Relaxed point defects in BeSe (F-43m)

Each is one defect in a periodic cell, named by the atoms that it adds and removes. Nearby atoms may have rearranged, and its site needn't be the most stable one. Unless it was free, the lattice is the bulk crystal's, which may come from another functional.

One Se vacancy (Be27Se26, charge +2), loosely relaxed in r2SCAN:
53
Lattice="-7.7428 0 7.7428 0 7.7428 7.7428 -7.7428 7.7428 0" pbc="T T T"
Be -2.581 5.162 2.583
Be -0.295 2.882 2.877
Be -4.864 7.442 2.876
Se -3.869 3.87 3.861
Se -6.47 6.452 3.859
Se -9.028 9.013 3.859
Be -2.581 2.583 5.163
Be -5.155 5.16 5.162
Be -0.002 5.163 5.163
Be -2.579 7.734 5.162
Be -7.726 7.756 5.195
Be -5.174 10.306 5.195
Se -6.473 3.869 6.442
Se -9.029 6.45 6.442
Se -3.872 6.452 6.444
Se -11.617 9.008 6.448
Se -9.031 11.611 6.442
Se -6.452 9.033 6.452
Be -4.869 2.875 7.445
Be -0.29 7.446 7.445
Be -2.579 5.161 7.734
Be -5.164 7.745 7.746
Be -7.74 10.319 7.746
Be -7.727 5.196 7.756
Be -10.285 7.753 7.755
Be -2.614 10.309 7.754
Be -5.173 12.866 7.756
Se -9.03 3.868 9.004
Se -11.617 6.456 9.002
Se -6.453 6.462 9.025
Se -9.025 9.032 9.024
Se -3.879 9.033 9.023
Se -11.613 11.61 9.044
Se -6.451 11.602 9.024
Se -9.03 14.196 9.046
Be -5.176 5.196 10.305
Be -7.74 7.746 10.32
Be -2.616 7.757 10.309
Be -10.286 10.307 10.309
Be -5.162 10.319 10.321
Be -7.726 12.866 10.309
Se -9.031 6.451 11.603
Se -6.451 9.033 11.594
Se -11.614 9.05 11.601
Se -14.172 11.613 11.605
Se -9.03 11.611 11.601
Se -11.616 14.193 11.599
Be -5.173 7.756 12.863
Be -7.729 10.309 12.865
Be -10.322 12.904 12.9
Se -9.029 9.053 14.186
Se -11.614 11.612 14.184
Se -14.168 14.197 14.187

One Se vacancy (Be27Se26, charge -2), loosely relaxed in r2SCAN:
53
Lattice="-7.7428 0 7.7428 0 7.7428 7.7428 -7.7428 7.7428 0" pbc="T T T"
Be -7.736 5.177 2.58
Be -10.304 7.742 2.576
Se -3.87 3.86 3.846
Se -6.403 6.47 3.797
Se -8.99 9.073 3.776
Be -7.727 7.748 5.071
Be -7.766 2.592 5.186
Be -5.191 5.119 5.175
Be -12.884 7.725 5.184
Be -10.341 10.286 5.164
Se -3.866 6.446 6.441
Se -9.013 6.46 6.36
Se -11.627 9.017 6.44
Se -6.448 9.029 6.407
Se -9.037 11.621 6.445
Se -6.462 3.832 6.454
Be -7.743 5.145 7.65
Be -10.327 7.738 7.646
Be -2.579 5.165 7.738
Be -5.159 7.742 7.733
Be -7.74 10.32 7.728
Be -14.903 8.274 8.836
Be -13.481 9.821 8.787
Se -9.096 3.927 8.945
Se -11.559 6.396 8.942
Se -6.461 6.445 8.991
Se -9.039 9.026 8.993
Se -3.861 9.042 8.993
Se -6.446 11.617 8.993
Se -11.718 11.505 9.06
Se -8.919 14.305 9.056
Be -7.701 2.564 9.992
Be -12.945 7.761 9.995
Be -10.325 5.164 10.292
Be -7.736 7.749 10.302
Be -10.34 10.316 10.324
Be -5.169 10.313 10.304
Be -12.903 12.893 10.321
Se -11.658 8.986 11.519
Se -14.233 11.59 11.528
Se -9.03 6.458 11.59
Se -6.454 9.031 11.59
Se -9.024 11.608 11.564
Se -11.615 14.199 11.57
Be -12.916 10.314 12.814
Be -10.32 12.901 12.845
Be -10.303 7.78 12.902
Be -15.449 12.933 12.909
Se -11.632 11.605 14.102
Se -9.017 9.04 14.18
Se -14.184 14.22 14.181
Be -10.316 10.324 15.382
Be -12.909 12.917 15.389

One Se vacancy (Be27Se26, charge +1, atomic moments summing to 0.3 μB), relaxed in r2SCAN:
53
Lattice="-7.7428 0 7.7428 0 7.7428 7.7428 -7.7428 7.7428 0" pbc="T T T"
Be -5.157 2.58 2.581
Be -0.144 2.727 2.722
Be -5.014 7.594 2.722
Se -3.866 3.878 3.861
Se -6.457 6.455 3.852
Se -9.024 9.024 3.853
Be -2.586 2.586 5.163
Be -5.158 5.154 5.166
Be -0.003 5.166 5.163
Be -2.574 7.739 5.165
Be -7.728 7.751 5.172
Be -5.172 10.31 5.173
Se -9.027 6.456 6.438
Se -3.868 6.451 6.437
Se -6.452 9.032 6.449
Se -9.031 11.612 6.438
Se -6.464 3.859 6.453
Se -11.623 9.02 6.454
Be -5.06 2.681 7.634
Be -0.098 7.639 7.634
Be -7.732 5.178 7.746
Be -2.58 5.159 7.73
Be -10.308 7.748 7.747
Be -5.158 7.74 7.739
Be -7.743 10.324 7.742
Be -2.596 10.314 7.747
Be -5.169 12.886 7.746
Se -9.022 3.862 9.011
Se -11.622 6.457 9.013
Se -6.452 6.459 9.023
Se -9.027 9.03 9.021
Se -3.875 9.031 9.022
Se -11.625 11.6 9.031
Se -6.449 11.607 9.024
Se -9.02 14.205 9.029
Be -10.321 5.16 10.317
Be -5.168 5.176 10.31
Be -7.744 7.741 10.324
Be -2.593 7.748 10.311
Be -10.307 10.316 10.309
Be -7.735 12.888 10.31
Se -9.038 6.447 11.604
Se -11.619 9.041 11.594
Se -6.45 9.031 11.597
Se -14.186 11.607 11.597
Se -9.031 11.611 11.599
Se -11.615 14.195 11.599
Be -5.167 7.748 12.888
Be -7.734 10.315 12.886
Be -10.322 12.904 12.9
Se -9.019 9.045 14.198
Se -11.617 11.609 14.18
Se -14.183 14.203 14.195

One Se vacancy (Be27Se26, charge -1, atomic moments summing to 0.4 μB), loosely relaxed in r2SCAN:
53
Lattice="-7.7428 0 7.7428 0 7.7428 7.7428 -7.7428 7.7428 0" pbc="T T T"
Be -7.742 5.167 2.587
Be -10.299 7.751 2.585
Se -6.431 6.461 3.827
Se -8.98 9.067 3.797
Se -3.867 3.865 3.868
Be -7.734 7.75 5.111
Be -7.761 2.588 5.181
Be -5.169 5.143 5.176
Be -12.888 7.733 5.181
Be -10.337 10.302 5.173
Se -3.866 6.45 6.45
Se -9.028 6.468 6.407
Se -6.453 9.032 6.43
Se -9.036 11.611 6.447
Se -6.467 3.835 6.483
Se -11.68 9.035 6.508
Be -7.756 5.163 7.716
Be -10.338 7.734 7.719
Be -5.16 7.747 7.74
Be -7.741 10.32 7.742
Be -10.316 12.908 7.753
Be -15.081 8.023 8.112
Be -13.275 10.071 8.065
Se -9.056 3.9 8.998
Se -11.591 6.415 9
Se -6.455 6.455 9.013
Se -9.035 9.026 9.016
Se -3.866 9.039 9.016
Se -11.682 11.554 9.041
Se -6.445 11.608 9.019
Se -8.959 14.262 9.049
Be -7.648 2.556 10.068
Be -13.001 7.747 10.079
Be -10.319 5.161 10.318
Be -7.74 7.744 10.322
Be -10.351 10.311 10.322
Be -5.162 10.316 10.325
Be -12.907 12.894 10.328
Se -11.665 8.993 11.537
Se -9.032 6.457 11.614
Se -6.454 9.031 11.609
Se -14.215 11.594 11.564
Se -9.043 11.605 11.59
Se -11.607 14.196 11.592
Be -10.309 7.763 12.919
Be -12.912 10.309 12.851
Be -15.472 12.921 12.919
Be -10.323 12.902 12.887
Se -11.621 11.596 14.146
Se -8.963 9.027 14.248
Se -14.178 14.236 14.228
Be -10.307 10.326 15.453
Be -12.894 12.9 15.455

One Se vacancy (Be27Se26, charge -3, atomic moments summing to 0.5 μB), loosely relaxed in r2SCAN:
53
Lattice="-7.7428 0 7.7428 0 7.7428 7.7428 -7.7428 7.7428 0" pbc="T T T"
Be -7.745 5.194 2.584
Be -10.283 7.736 2.576
Se -3.863 3.87 3.837
Se -6.408 6.462 3.822
Se -8.993 9.067 3.801
Be -7.735 7.736 5.084
Be -10.33 10.269 5.148
Be -7.766 2.593 5.188
Be -5.211 5.127 5.168
Be -12.882 7.722 5.185
Se -6.458 3.844 6.428
Se -3.865 6.442 6.437
Se -9.021 6.454 6.38
Se -11.608 9.019 6.403
Se -6.449 9.032 6.414
Se -9.036 11.621 6.437
Be -10.353 7.742 7.648
Be -7.738 5.121 7.651
Be -5.155 7.735 7.731
Be -7.747 10.327 7.73
Be -10.317 12.909 7.755
Be -14.823 8.341 8.828
Be -13.545 9.764 8.752
Se -9.059 3.894 8.963
Se -11.591 6.427 8.962
Se -6.455 6.438 8.996
Se -9.045 9.028 8.996
Se -3.859 9.035 8.996
Se -11.717 11.512 9.041
Se -6.448 11.624 8.996
Se -8.919 14.302 9.04
Be -7.623 2.484 10.041
Be -13.024 7.839 10.041
Be -10.326 5.16 10.252
Be -7.741 7.742 10.302
Be -10.359 10.328 10.321
Be -5.162 10.321 10.303
Be -12.897 12.873 10.326
Se -11.655 8.996 11.535
Se -9.041 6.448 11.575
Se -6.452 9.031 11.58
Se -14.234 11.594 11.552
Se -9.031 11.609 11.562
Se -11.609 14.197 11.561
Be -12.909 10.326 12.823
Be -10.317 7.793 12.885
Be -15.434 12.929 12.9
Be -10.323 12.901 12.852
Se -9.041 9.039 14.143
Se -11.626 11.607 14.122
Se -14.189 14.208 14.156
Be -10.292 10.318 15.388
Be -12.912 12.942 15.39

One Be vacancy (Be26Se27, charge -2), loosely relaxed in r2SCAN:
53
Lattice="-7.7428 0 7.7428 0 7.7428 7.7428 -7.7428 7.7428 0" pbc="T T T"
Se -3.873 3.872 3.857
Se -6.456 6.452 3.859
Se -9.037 9.028 3.858
Be -7.744 7.743 5.147
Be -5.174 5.165 5.171
Be -10.32 10.315 5.169
Se -9.033 6.454 6.445
Se -3.872 6.453 6.445
Se -11.618 9.03 6.449
Se -6.456 9.031 6.449
Se -9.037 11.616 6.45
Se -6.459 3.865 6.45
Be -7.747 5.146 7.748
Be -10.339 7.741 7.749
Be -5.151 7.739 7.749
Be -7.747 10.337 7.748
Be -12.931 10.297 7.806
Be -10.304 12.93 7.805
Se -9.027 3.856 9.026
Se -6.456 6.448 9.033
Se -11.628 6.459 9.027
Se -14.195 9.036 9.017
Se -9.039 9.035 9.032
Se -3.865 9.026 9.024
Se -11.616 11.613 9.033
Se -6.462 11.622 9.026
Se -9.041 14.19 9.019
Be -10.317 5.168 10.307
Be -7.748 7.741 10.343
Be -12.943 7.812 10.297
Be -15.419 10.286 10.299
Be -10.337 10.333 10.346
Be -5.172 10.315 10.311
Be -12.896 12.893 10.344
Be -7.813 12.939 10.296
Be -10.296 15.414 10.296
Se -9.038 6.45 11.611
Se -11.616 9.029 11.615
Se -6.455 9.032 11.61
Se -14.199 11.617 11.615
Se -9.033 11.611 11.613
Se -11.618 14.193 11.617
Be -10.293 7.802 12.941
Be -12.899 10.332 12.9
Be -7.805 10.289 12.94
Be -15.431 12.936 12.942
Be -10.335 12.891 12.903
Be -12.938 15.426 12.94
Se -9.026 9.023 14.196
Se -11.621 11.613 14.19
Se -14.207 14.203 14.192
Be -10.292 10.287 15.424
Be -12.944 12.94 15.426

One Be vacancy (Be26Se27, charge -1, atomic moments summing to 0.7 μB), loosely relaxed in r2SCAN:
53
Lattice="-7.7428 0 7.7428 0 7.7428 7.7428 -7.7428 7.7428 0" pbc="T T T"
Se -3.873 3.874 3.866
Se -6.453 6.448 3.877
Se -9.038 9.033 3.877
Be -5.165 5.158 5.172
Be -7.744 7.741 5.168
Be -10.329 10.323 5.169
Se -6.468 3.863 6.439
Se -9.045 6.443 6.439
Se -3.865 6.46 6.437
Se -11.624 9.02 6.44
Se -6.447 9.041 6.441
Se -9.028 11.619 6.436
Be -5.188 2.558 7.722
Be -7.745 5.156 7.744
Be -2.56 5.182 7.723
Be -10.332 7.742 7.745
Be -5.158 7.738 7.742
Be -7.749 10.33 7.743
Se -9.034 3.874 9.021
Se -11.614 6.452 9.022
Se -6.455 6.451 9.028
Se -9.037 9.033 9.029
Se -3.88 9.031 9.02
Se -11.617 11.613 9.035
Se -6.455 11.606 9.024
Se -14.161 9.075 9.087
Se -9.075 14.153 9.089
Be -10.317 5.169 10.319
Be -12.914 7.749 10.316
Be -7.748 7.74 10.339
Be -2.58 7.735 10.317
Be -15.478 10.322 10.319
Be -10.327 10.322 10.334
Be -5.171 10.314 10.323
Be -12.908 12.904 10.334
Be -7.756 12.905 10.317
Se -9.034 6.453 11.615
Se -11.616 9.032 11.607
Se -6.461 9.028 11.612
Se -14.195 11.614 11.609
Se -9.037 11.612 11.607
Se -11.618 14.191 11.608
Be -10.284 7.8 12.93
Be -12.889 10.339 12.899
Be -7.809 10.281 12.928
Be -15.426 12.944 12.928
Be -10.344 12.884 12.9
Be -12.949 15.428 12.928
Se -9.02 9.021 14.212
Se -11.619 11.613 14.202
Se -14.212 14.206 14.21
Be -10.294 10.291 15.429
Be -12.942 12.935 15.43

One interstitial Se atom (Be27Se28, charge -2), relaxed in r2SCAN:
55
Lattice="-7.7428 0 7.7428 0 7.7428 7.7428 -7.7428 7.7428 0" pbc="T T T"
Be -2.568 2.571 0.081
Be -5.172 5.169 0.079
Be -2.556 0.079 2.566
Be -0.085 2.551 2.569
Be -7.658 5.188 2.569
Be -5.191 7.66 2.567
Se -3.869 3.871 3.866
Se -6.452 6.454 3.879
Se -9.035 9.027 3.876
Be -5.152 0.059 5.167
Be -7.687 2.588 5.166
Be -5.164 5.163 5.17
Be -0.059 5.152 5.167
Be -7.741 7.744 5.19
Be -2.584 7.682 5.167
Be -10.321 10.317 5.17
Se -6.454 3.875 6.452
Se -9.027 6.457 6.462
Se -3.875 6.454 6.451
Se -11.607 9.029 6.455
Se -6.453 9.028 6.467
Se -9.034 11.608 6.453
Be -5.17 2.571 7.679
Be -2.572 5.17 7.68
Be -7.741 5.179 7.761
Be -10.304 7.743 7.762
Be -5.179 7.735 7.766
Be -7.746 10.304 7.762
Se -11.613 11.612 8.74
Se -9.029 3.869 9.032
Se -11.617 6.455 9.03
Se -14.204 9.026 9.011
Se -3.87 9.03 9.029
Se -6.453 11.611 9.032
Se -9.024 14.201 9.012
Se -6.443 6.437 9.055
Se -9.047 9.046 9.053
Be -10.319 5.166 10.322
Be -7.744 7.744 10.318
Be -5.164 10.317 10.326
Be -10.41 10.402 10.394
Be -12.827 12.827 10.398
Se -9.032 6.451 11.613
Se -11.652 8.716 11.599
Se -6.453 9.032 11.615
Se -14.509 11.575 11.594
Se -8.727 11.653 11.595
Se -11.575 14.506 11.598
Se -11.62 11.613 11.668
Be -12.856 10.362 12.853
Be -10.372 12.852 12.854
Se -9.046 9.046 14.175
Se -14.177 14.177 14.168
Se -11.614 11.61 14.532
Be -7.739 7.738 15.457

One interstitial Se atom (Be27Se28, charge -1, atomic moments summing to 0.7 μB), loosely relaxed in r2SCAN:
55
Lattice="-7.7428 0 7.7428 0 7.7428 7.7428 -7.7428 7.7428 0" pbc="T T T"
Be -2.56 2.564 0.1
Be -5.182 5.174 0.1
Be -2.54 0.076 2.569
Be -0.045 2.544 2.571
Be -5.164 2.58 2.596
Be -7.7 5.194 2.571
Be -2.578 5.16 2.595
Be -5.201 7.663 2.571
Se -3.87 3.87 3.879
Se -6.467 6.445 3.876
Se -9.019 9.036 3.876
Be -5.169 0.054 5.179
Be -7.717 2.579 5.18
Be -5.168 5.165 5.17
Be -0.025 5.16 5.178
Be -7.742 7.741 5.189
Be -2.574 7.685 5.18
Be -10.318 10.317 5.17
Se -6.473 3.875 6.437
Se -3.875 6.46 6.446
Se -11.609 9.02 6.446
Se -9.012 11.608 6.436
Se -9.033 6.453 6.467
Se -6.453 9.03 6.469
Be -5.188 2.559 7.649
Be -2.554 5.179 7.65
Be -7.736 5.174 7.761
Be -10.311 7.748 7.761
Be -5.173 7.734 7.759
Be -7.751 10.309 7.762
Se -11.615 11.612 8.674
Se -9.015 3.874 9.048
Se -6.443 6.444 9.046
Se -11.606 6.458 9.039
Se -14.194 9.023 9.016
Se -9.043 9.039 9.049
Se -3.879 9.024 9.04
Se -6.47 11.607 9.049
Se -9.031 14.203 9.013
Be -7.743 7.74 10.322
Be -10.432 10.368 10.307
Be -12.799 12.862 10.304
Se -9.023 6.443 11.616
Se -11.654 8.75 11.614
Se -6.464 9.039 11.615
Se -14.413 11.569 11.614
Se -11.619 11.615 11.563
Se -8.818 11.653 11.615
Se -11.572 14.477 11.614
Be -12.839 10.339 12.947
Be -10.388 12.884 12.946
Se -9.051 9.042 14.186
Se -14.176 14.181 14.185
Se -11.613 11.612 14.504
Be -7.74 7.742 15.47

One interstitial Be atom (Be28Se27, charge +2), loosely relaxed in r2SCAN:
55
Lattice="-7.7428 0 7.7428 0 7.7428 7.7428 -7.7428 7.7428 0" pbc="T T T"
Be -0.085 0.084 0.096
Be -2.499 2.501 0.096
Be -5.163 5.16 0.117
Be -2.505 0.08 2.511
Be -0.079 2.498 2.517
Be -5.157 2.598 2.605
Be -7.728 5.166 2.604
Be -2.599 5.156 2.602
Be -5.17 7.726 2.605
Se -3.878 3.879 3.874
Se -6.448 6.444 3.873
Se -9.038 9.031 3.885
Be -5.171 0.116 5.17
Be -7.731 2.596 5.175
Be -2.601 2.6 5.163
Be -10.212 5.153 5.172
Be -5.164 5.161 5.173
Be -0.113 5.168 5.171
Be -7.724 7.725 5.162
Be -2.595 7.726 5.173
Be -5.157 10.206 5.17
Se -6.453 3.872 6.448
Se -3.873 6.451 6.445
Se -9.022 6.463 6.455
Se -11.605 9.043 6.458
Se -6.46 9.019 6.461
Se -9.048 11.607 6.459
Be -5.167 2.596 7.731
Be -7.731 5.156 7.73
Be -2.599 5.167 7.733
Be -5.159 7.722 7.734
Be -10.321 7.745 7.753
Be -7.749 10.319 7.751
Se -9.026 3.881 9.039
Se -11.609 6.462 9.043
Se -6.468 6.459 9.018
Se -14.184 9.038 9.034
Se -9.034 9.032 9.025
Se -3.885 9.03 9.033
Se -11.604 11.602 9.017
Se -6.463 11.603 9.042
Se -9.039 14.184 9.035
Be -5.162 5.161 10.212
Be -7.752 7.749 10.321
Be -10.317 10.314 10.32
Se -9.046 6.46 11.599
Se -11.602 9.02 11.601
Se -6.467 9.046 11.6
Se -14.18 11.63 11.628
Se -9.024 11.601 11.6
Se -11.63 14.179 11.631
Be -12.908 12.907 12.906
Se -9.036 9.033 14.188
Se -11.622 11.616 14.188
Se -14.191 14.19 14.191

One interstitial Be atom (Be28Se27, charge +1, atomic moments summing to 0.4 μB), loosely relaxed in r2SCAN:
55
Lattice="-7.7428 0 7.7428 0 7.7428 7.7428 -7.7428 7.7428 0" pbc="T T T"
Be -5.164 5.16 0.066
Be -0.244 0.245 0.259
Be -2.335 2.334 0.263
Be -2.256 0.328 2.269
Be -0.33 2.249 2.27
Be -5.17 2.599 2.612
Be -7.726 5.152 2.609
Be -2.601 5.171 2.608
Be -5.155 7.724 2.612
Se -3.872 3.875 3.876
Se -6.453 6.449 3.875
Se -9.036 9.031 3.942
Be -5.167 0.056 5.17
Be -7.725 2.599 5.166
Be -2.603 2.601 5.184
Be -10.272 5.158 5.17
Be -5.164 5.161 5.169
Be -0.054 5.164 5.17
Be -7.723 7.722 5.185
Be -2.601 7.723 5.165
Be -5.161 10.267 5.17
Se -6.449 3.878 6.452
Se -3.877 6.445 6.451
Se -9.028 6.455 6.456
Se -11.611 9.038 6.46
Se -6.457 9.026 6.462
Se -9.042 11.612 6.457
Be -5.155 2.599 7.733
Be -7.727 5.171 7.734
Be -2.601 5.151 7.736
Be -5.172 7.72 7.734
Be -10.32 7.745 7.754
Be -7.749 10.32 7.753
Se -9.034 3.929 9.035
Se -11.613 6.457 9.039
Se -6.461 6.457 9.026
Se -14.137 9.032 9.034
Se -9.035 9.033 9.029
Se -3.932 9.034 9.032
Se -11.612 11.607 9.026
Se -6.457 11.607 9.04
Se -9.033 14.137 9.033
Be -5.163 5.162 10.283
Be -7.751 7.746 10.325
Be -10.319 10.32 10.324
Se -9.041 6.457 11.61
Se -11.606 9.028 11.608
Se -6.464 9.038 11.607
Se -14.182 11.626 11.629
Se -9.028 11.606 11.61
Se -11.629 14.183 11.631
Be -12.905 12.903 12.892
Se -9.036 9.032 14.144
Se -11.619 11.613 14.195
Se -14.193 14.194 14.195

Se in place of one Be atom (Be26Se28, charge +2), loosely relaxed in r2SCAN:
54
Lattice="-7.7428 0 7.7428 0 7.7428 7.7428 -7.7428 7.7428 0" pbc="T T T"
Se -7.739 7.748 0.036
Be -2.626 2.63 0.101
Be -5.116 5.118 0.102
Be -2.643 0.021 2.629
Be -5.153 2.588 2.585
Be -0.021 2.641 2.628
Be -7.722 5.1 2.629
Be -2.584 5.159 2.583
Be -5.101 7.724 2.628
Se -3.869 3.876 3.849
Se -6.462 6.464 3.83
Se -9.023 9.023 3.832
Be -5.11 0.088 5.122
Be -7.656 2.632 5.126
Be -2.579 2.578 5.124
Be -0.084 5.109 5.122
Be -5.165 5.168 5.126
Be -2.633 7.66 5.12
Be -10.312 5.175 5.191
Be -7.74 7.745 5.154
Be -5.171 10.312 5.19
Se -6.439 3.898 6.437
Se -3.89 6.439 6.435
Se -9.025 6.462 6.44
Se -11.59 9.047 6.437
Se -6.458 9.03 6.442
Se -9.05 11.593 6.434
Be -5.078 2.666 7.673
Be -2.663 5.079 7.677
Be -7.739 5.182 7.739
Be -10.305 7.748 7.74
Be -5.179 7.736 7.736
Be -7.75 10.308 7.737
Se -9.017 3.883 9.032
Se -11.602 6.467 9.032
Se -6.451 6.453 9.029
Se -9.033 9.035 9.03
Se -3.882 9.02 9.028
Se -6.465 11.602 9.03
Se -11.617 11.615 9.069
Se -13.941 9.288 9.174
Se -9.282 13.947 9.174
Be -5.181 5.181 10.334
Be -7.744 7.742 10.31
Be -10.305 10.307 10.331
Se -9.034 6.451 11.601
Se -11.593 9.043 11.639
Se -6.452 9.035 11.595
Se -14.187 11.633 11.641
Se -9.04 11.59 11.644
Se -11.636 14.189 11.642
Se -9.146 9.145 14.061
Se -14.084 14.086 14.059
Se -11.615 11.616 14.205

Se in place of one Be atom (Be26Se28, charge +1, atomic moments summing to 0.7 μB), loosely relaxed in r2SCAN:
54
Lattice="-7.7428 0 7.7428 0 7.7428 7.7428 -7.7428 7.7428 0" pbc="T T T"
Be -2.577 2.572 0.043
Be -5.096 5.103 0.035
Se -7.435 7.449 0.348
Se -3.881 3.888 3.843
Se -6.483 6.487 3.806
Se -9.03 9.025 3.814
Be -5.131 0.082 5.119
Be -2.58 2.588 5.113
Be -0.078 5.133 5.117
Be -5.191 5.188 5.111
Be -7.748 7.753 5.148
Be -7.718 2.581 5.175
Be -10.319 5.159 5.184
Be -2.58 7.723 5.18
Be -5.156 10.316 5.185
Se -6.452 3.907 6.423
Se -3.907 6.448 6.417
Se -9.037 6.469 6.432
Se -6.466 9.038 6.437
Se -11.6 9.064 6.423
Se -9.06 11.612 6.429
Be -5.097 2.686 7.663
Be -2.689 5.1 7.671
Be -7.74 5.189 7.733
Be -5.181 7.74 7.731
Be -10.316 7.762 7.73
Be -7.764 10.316 7.731
Se -9.022 3.893 9.016
Se -11.612 6.481 9.014
Se -6.458 6.463 9.028
Se -9.045 9.043 9.03
Se -3.9 9.028 9.022
Se -6.481 11.619 9.006
Se -11.635 11.629 9.061
Se -13.935 9.327 9.174
Se -9.331 13.938 9.179
Be -10.333 5.17 10.309
Be -5.188 5.19 10.335
Be -7.751 7.749 10.317
Be -10.318 10.321 10.342
Be -5.173 10.344 10.312
Be -7.764 2.657 10.355
Be -12.835 7.772 10.368
Be -2.662 7.761 10.353
Be -7.771 12.84 10.365
Se -9.049 6.462 11.596
Se -6.459 9.047 11.591
Se -14.193 11.637 11.64
Se -11.641 14.196 11.642
Se -11.576 9.04 11.653
Se -9.038 11.58 11.654
Se -14.038 14.043 14.021
Se -9.101 9.108 14.127
Se -11.588 11.588 14.203

Be in place of one Se atom (Be28Se26, charge +2), loosely relaxed in r2SCAN:
54
Lattice="-7.7428 0 7.7428 0 7.7428 7.7428 -7.7428 7.7428 0" pbc="T T T"
Be -7.541 7.938 2.372
Se -3.859 3.901 3.829
Se -6.484 6.477 3.829
Se -9.01 9.007 3.834
Be -2.627 2.679 5.192
Be -5.085 5.129 5.192
Be -7.738 7.747 5.241
Se -6.461 3.894 6.432
Se -9.045 6.458 6.444
Se -3.864 6.479 6.423
Se -11.598 9.031 6.425
Se -6.445 9.054 6.438
Se -9.009 11.629 6.423
Be -4.934 2.815 7.509
Be -2.623 5.125 7.647
Be -10.321 2.595 7.739
Be -12.895 5.171 7.73
Be -5.173 7.754 7.739
Be -7.737 10.323 7.747
Be -7.732 5.203 7.754
Be -10.304 7.758 7.761
Se -8.997 3.867 9.005
Se -11.638 6.492 9.011
Se -6.446 6.473 9.021
Se -9.025 9.045 9.018
Se -3.883 9.049 9.007
Se -11.61 11.636 9.032
Se -6.44 11.619 9.009
Se -9.02 14.212 9.052
Be -7.749 2.634 10.324
Be -10.301 5.197 10.291
Be -5.184 5.197 10.319
Be -12.89 7.771 10.297
Be -7.739 7.757 10.314
Be -2.674 7.752 10.314
Be -10.307 10.309 10.311
Be -5.168 10.326 10.314
Be -7.747 12.811 10.322
Se -9.031 6.47 11.587
Se -6.447 9.044 11.588
Se -11.635 9.052 11.574
Se -14.192 11.609 11.577
Se -9.048 11.602 11.613
Se -11.625 14.201 11.611
Be -7.737 5.201 12.878
Be -10.299 7.76 12.88
Be -5.183 7.76 12.879
Be -12.901 10.339 12.892
Be -7.729 10.313 12.878
Be -10.334 12.904 12.907
Se -9 9.061 14.208
Se -11.615 11.615 14.182
Se -14.184 14.231 14.205
Be -7.743 7.745 15.456

Be in place of one Se atom (Be28Se26, charge +4), loosely relaxed in r2SCAN:
54
Lattice="-7.7428 0 7.7428 0 7.7428 7.7428 -7.7428 7.7428 0" pbc="T T T"
Be -0.248 2.994 2.816
Be -8.018 7.468 2.845
Be -4.766 7.505 2.817
Se -3.857 3.898 3.828
Se -6.43 6.49 3.829
Se -9.006 9.066 3.829
Be -10.308 5.188 5.133
Be -2.69 2.71 5.266
Be -5.035 5.051 5.276
Be -7.701 7.793 5.318
Se -6.466 3.881 6.441
Se -9.022 6.477 6.425
Se -3.856 6.485 6.426
Se -11.608 9.023 6.439
Se -6.416 9.08 6.447
Se -9.007 11.637 6.426
Be -0.238 7.517 7.332
Be -4.888 2.86 7.468
Be -2.681 5.066 7.628
Be -7.709 5.236 7.742
Be -10.263 7.784 7.748
Be -5.169 7.76 7.741
Be -7.732 10.326 7.744
Se -9.023 3.909 8.964
Se -11.594 6.473 8.969
Se -6.442 6.49 9.006
Se -9.009 9.057 9.006
Se -3.884 9.083 8.973
Se -11.61 11.626 9.039
Se -6.411 11.614 8.977
Se -9 14.243 9
Be -10.292 5.206 10.297
Be -5.171 5.239 10.284
Be -7.726 7.773 10.297
Be -2.753 7.804 10.278
Be -10.262 10.322 10.286
Be -5.164 10.329 10.304
Be -7.695 12.739 10.279
Se -9.019 6.479 11.573
Se -11.589 9.087 11.588
Se -6.439 9.06 11.565
Se -9.016 11.625 11.589
Se -14.149 11.654 11.588
Se -11.612 14.225 11.59
Be -5.175 7.794 12.838
Be -7.704 10.322 12.839
Be -7.736 5.207 12.863
Be -10.292 7.76 12.864
Be -12.894 10.344 12.909
Se -11.598 11.644 14.145
Se -9.032 9.098 14.151
Se -14.143 14.21 14.151
Be -10.347 10.358 15.458
Be -12.884 12.894 15.458

Be in place of one Se atom (Be28Se26, charge -2), loosely relaxed in r2SCAN:
54
Lattice="-7.7428 0 7.7428 0 7.7428 7.7428 -7.7428 7.7428 0" pbc="T T T"
Be -5.154 2.597 2.597
Be -7.698 5.248 2.606
Be -2.599 5.155 2.558
Be -10.248 7.801 2.608
Se -3.882 3.873 3.913
Se -6.414 6.43 3.962
Se -9.056 9.088 3.958
Be -10.311 5.188 5.157
Be -7.744 7.75 5.181
Be -5.192 5.101 5.265
Be -10.398 10.303 5.263
Se -6.505 3.777 6.521
Se -9.035 6.458 6.47
Se -3.855 6.453 6.477
Se -11.721 8.996 6.535
Se -6.444 9.055 6.466
Se -9.044 11.636 6.475
Be -7.485 0.269 7.503
Be -5.919 1.845 7.714
Be -10.302 2.599 7.731
Be -12.898 5.194 7.727
Be -7.772 5.122 7.772
Be -10.374 7.719 7.772
Be -5.152 7.748 7.757
Be -7.746 10.347 7.76
Be -10.259 12.978 7.83
Se -6.447 6.449 9.029
Se -9.049 9.048 9.024
Se -3.852 9.051 9.035
Se -6.44 11.645 9.037
Se -11.579 11.657 9.027
Se -8.842 14.401 9.03
Se -9.065 3.87 9.056
Se -11.63 6.428 9.054
Be -14.511 8.718 9.327
Be -7.76 7.738 10.31
Be -12.966 7.782 10.271
Be -15.44 10.283 10.264
Be -10.352 10.385 10.316
Be -12.854 12.881 10.315
Se -9.051 6.44 11.595
Se -11.619 9.04 11.578
Se -6.459 9.033 11.584
Se -14.2 11.619 11.581
Se -9.023 11.666 11.58
Se -11.576 14.218 11.575
Be -10.367 7.761 12.864
Be -12.909 10.328 12.862
Be -7.776 10.363 12.876
Be -15.475 12.871 12.868
Be -12.872 15.465 12.882
Se -9.087 9.057 14.092
Se -14.182 14.157 14.092
Se -11.614 11.622 14.16
